Relaxed structures: Fm-3m SrS(100) on P4/nmm BaHfN2(001)

5 cells of SrS(100) on 5 of BaHfN2(001), with [03-1] along [120]; the film is strained by −3.2% and −3.2% in the plane and +1.2% along its normal. The learned potential PET-MAD placed the film on the substrate, for up to three pairs of terminations. DFT then relaxed up to 6 Å on each side of the interface, with the rest of the substrate held and the rest of the film rigid, and the same atoms of each slab alone.

The interface (30 Ba, 30 Hf, 60 N, 30 S and 30 Sr atoms), relaxed in r2SCAN+rVV10:
180
Lattice="4.1228 8.2456 0 -8.2456 4.1228 0 0 0 56" pbc="T T F"
Ba 0.004 2.057 7.364
Ba -4.119 6.18 7.364
Ba 0.004 6.18 7.364
Ba -4.119 10.303 7.364
Ba 0.004 10.303 7.364
N -6.191 4.116 7.713
N -2.068 4.116 7.713
N 2.055 4.116 7.713
N -2.068 8.239 7.713
N 2.055 8.239 7.713
Hf -6.185 4.12 9.676
Hf -2.062 4.12 9.676
Hf 2.061 4.12 9.676
Hf -2.062 8.243 9.676
Hf 2.061 8.243 9.676
N -2.06 2.059 10.399
N -4.123 4.122 10.397
N 0 4.122 10.397
N -6.183 6.182 10.399
N -2.06 6.182 10.399
N 2.063 6.182 10.399
N -4.123 8.244 10.397
N 0 8.244 10.397
N 4.123 8.244 10.397
N -2.06 10.305 10.399
Hf -4.122 2.061 11.109
Hf 0.001 2.061 11.109
Hf -4.122 6.184 11.109
Hf 0.001 6.184 11.109
Hf -4.122 10.306 11.109
N -4.123 2.061 13.087
N 0 2.061 13.087
N -4.123 6.184 13.087
N 0 6.184 13.087
N -4.123 10.307 13.087
Ba -6.184 4.123 13.305
Ba -2.061 4.123 13.305
Ba 2.061 4.123 13.305
Ba -2.061 8.246 13.305
Ba 2.061 8.246 13.305
Ba -4.123 2.061 15.836
Ba 0 2.061 15.836
Ba -4.123 6.184 15.836
Ba 0 6.184 15.836
Ba -4.123 10.307 15.836
N -6.184 4.123 16.054
N -2.061 4.123 16.054
N 2.061 4.123 16.054
N -2.061 8.246 16.054
N 2.061 8.246 16.054
Hf -6.184 4.123 18.034
Hf -2.061 4.123 18.034
Hf 2.061 4.123 18.034
Hf -2.061 8.246 18.034
Hf 2.061 8.246 18.034
N 0 0 18.748
N -2.061 2.061 18.748
N -4.123 4.123 18.748
N 0 4.123 18.748
N -6.184 6.184 18.748
N -2.061 6.184 18.748
N 2.061 6.184 18.748
N -4.123 8.246 18.748
N 0 8.246 18.748
N -2.061 10.307 18.748
Hf -4.123 2.061 19.463
Hf 0 2.061 19.463
Hf -4.123 6.184 19.463
Hf 0 6.184 19.463
Hf -4.123 10.307 19.463
N -4.123 2.061 21.443
N 0 2.061 21.443
N -4.123 6.184 21.443
N 0 6.184 21.443
N -4.123 10.307 21.443
Ba -6.184 4.123 21.661
Ba -2.061 4.123 21.661
Ba 2.061 4.123 21.661
Ba -2.061 8.246 21.661
Ba 2.061 8.246 21.661
Ba -4.123 2.061 24.192
Ba 0 2.061 24.192
Ba -4.123 6.184 24.192
Ba 0 6.184 24.192
Ba -4.123 10.307 24.192
N -6.184 4.123 24.41
N -2.061 4.123 24.41
N 2.061 4.123 24.41
N -2.061 8.246 24.41
N 2.061 8.246 24.41
Hf -6.194 4.129 26.39
Hf -2.051 4.116 26.39
Hf 2.055 4.112 26.39
Hf -2.061 8.245 26.366
Hf 2.068 8.255 26.39
N -2.049 6.18 27.046
N -4.126 8.234 27.045
N 0.005 8.256 27.047
N -2.071 10.311 27.047
N -4.122 4.122 27.059
N 2.062 6.184 27.059
N -0.007 0.012 27.166
N -2.048 2.068 27.167
N 0.008 4.109 27.166
N -6.196 6.176 27.165
Hf -4.092 6.184 27.791
Hf 0 6.213 27.792
Hf -4.121 10.276 27.792
Hf -0.029 10.306 27.793
Hf 0.002 2.061 27.902
N -4.249 2.154 29.741
N -3.994 6.093 29.739
N 0.092 6.311 29.74
N -4.214 10.179 29.74
N 0.004 2.059 29.919
Ba -2.199 3.966 30.047
Ba -6.045 4.274 30.045
Ba 1.909 4.261 30.046
Ba 2.218 8.108 30.046
Ba -2.058 8.241 30.085
Sr 0.019 2.053 32.802
S -2.829 2.485 33.266
S 0.455 4.903 33.266
S -5.375 5.74 33.267
S 3.711 7.448 33.266
Sr -2.483 5.379 33.426
Sr 0.816 7.792 33.425
S -2.04 8.235 33.364
Sr -4.897 8.679 33.42
Sr -1.595 11.092 33.419
Sr -2.821 2.457 36.327
Sr 0.429 4.894 36.327
Sr -5.38 5.768 36.326
Sr -4.506 11.575 36.326
S 0.022 2.051 36.367
S -5.733 2.867 36.35
S -2.467 5.357 36.352
S 0.839 7.806 36.352
Sr -2.039 8.236 36.406
S -4.916 8.664 36.351
Sr 0.023 2.051 39.385
S -2.864 2.463 39.385
Sr -5.749 2.875 39.385
S 0.435 4.937 39.385
Sr -2.451 5.349 39.385
S -5.337 5.761 39.385
Sr 0.847 7.823 39.385
S -2.039 8.235 39.385
Sr -4.925 8.647 39.385
S -4.513 11.533 39.385
S 0.023 2.051 42.433
Sr -2.864 2.463 42.433
S -5.749 2.875 42.433
Sr 0.435 4.937 42.433
S -2.451 5.349 42.433
Sr -5.337 5.761 42.433
S 0.847 7.823 42.433
Sr -2.039 8.235 42.433
S -4.925 8.647 42.433
Sr -4.513 11.533 42.433
Sr 0.027 2.052 45.484
S -2.858 2.466 45.466
Sr -5.745 2.877 45.484
S 0.44 4.94 45.466
Sr -2.446 5.351 45.484
S -5.332 5.765 45.466
Sr 0.852 7.824 45.484
S -2.034 8.238 45.466
Sr -4.92 8.649 45.484
S -4.507 11.537 45.466
S 0.029 2.053 48.506
Sr -2.857 2.463 48.461
S -5.743 2.877 48.506
Sr 0.441 4.937 48.461
S -2.444 5.351 48.506
Sr -5.331 5.762 48.461
S 0.854 7.824 48.506
Sr -2.032 8.235 48.461
S -4.918 8.649 48.506
Sr -4.506 11.534 48.461

The strained slab of Fm-3m SrS(100) alone (30 S and 30 Sr atoms), relaxed in r2SCAN+rVV10:
60
Lattice="4.1228 8.2456 0 -8.2456 4.1228 0 0 0 28.8" pbc="T T F"
Sr 0.03 2.044 6.85
S -2.856 2.457 6.805
S 0.442 4.931 6.805
Sr -2.444 5.342 6.85
S -5.33 5.755 6.805
Sr 0.854 7.816 6.85
S -2.031 8.229 6.805
Sr -4.918 8.64 6.85
Sr -1.619 11.114 6.85
S -4.505 11.527 6.805
S 0.026 2.046 9.844
Sr -2.859 2.457 9.825
Sr 0.439 4.931 9.825
S -2.448 5.344 9.844
Sr -5.333 5.755 9.825
S 0.851 7.818 9.844
Sr -2.035 8.229 9.825
S -4.921 8.643 9.844
S -1.623 11.116 9.844
Sr -4.508 11.527 9.825
Sr 0.024 2.045 12.875
S -2.862 2.457 12.875
S 0.437 4.931 12.875
Sr -2.449 5.343 12.875
S -5.335 5.755 12.875
Sr 0.849 7.817 12.875
S -2.037 8.229 12.875
Sr -4.923 8.641 12.875
Sr -1.625 11.115 12.875
S -4.511 11.527 12.875
S 0.024 2.045 15.923
Sr -2.862 2.457 15.923
Sr 0.437 4.931 15.923
S -2.449 5.343 15.923
Sr -5.335 5.755 15.923
S 0.849 7.817 15.923
Sr -2.037 8.229 15.923
S -4.923 8.641 15.923
S -1.625 11.115 15.923
Sr -4.511 11.527 15.923
Sr 0.029 2.046 18.974
S -2.856 2.461 18.956
Sr -5.743 2.871 18.974
S 0.442 4.934 18.956
Sr -2.445 5.345 18.974
S -5.33 5.759 18.956
Sr 0.854 7.818 18.974
S -2.032 8.232 18.956
Sr -4.918 8.643 18.974
S -4.505 11.531 18.956
S 0.031 2.047 21.995
Sr -2.855 2.458 21.951
S -5.741 2.871 21.995
Sr 0.443 4.931 21.951
S -2.442 5.345 21.995
Sr -5.329 5.756 21.951
S 0.856 7.819 21.995
Sr -2.031 8.229 21.951
S -4.916 8.643 21.995
Sr -4.504 11.528 21.951
